Relaxed surfaces of MgZnRh4Te2 (P4mm)

Miller indices refer to the conventional cell with roughly a = 4.1 Å, c = 9.6 Å. A slab's termination, or an adsorbate's site, needn't be the most stable one. Unless it was free, the lattice is the bulk crystal's, which may come from another functional.

A (001) slab (2 Mg, 8 Rh, 4 Te and 2 Zn atoms), relaxed in r2SCAN with the first 6 atoms held:
16
Lattice="4.071 0 0 0 4.071 0 0 0 30.5284" pbc="T T F"
Rh 2.035 0 12.189
Rh 0 2.035 12.189
Te 0 0 13.742
Te 2.035 2.035 16.786
Rh 2.035 0 18.356
Rh 0 2.035 18.356
Te 2.035 2.035 7.166
Rh 2.035 0 8.738
Rh 0 2.035 8.738
Mg 0 0 10.361
Zn 2.035 2.035 10.598
Mg 0 0 19.981
Zn 2.035 2.035 20.215
Rh 2.035 0 21.807
Rh 0 2.035 21.807
Te 0 0 23.359
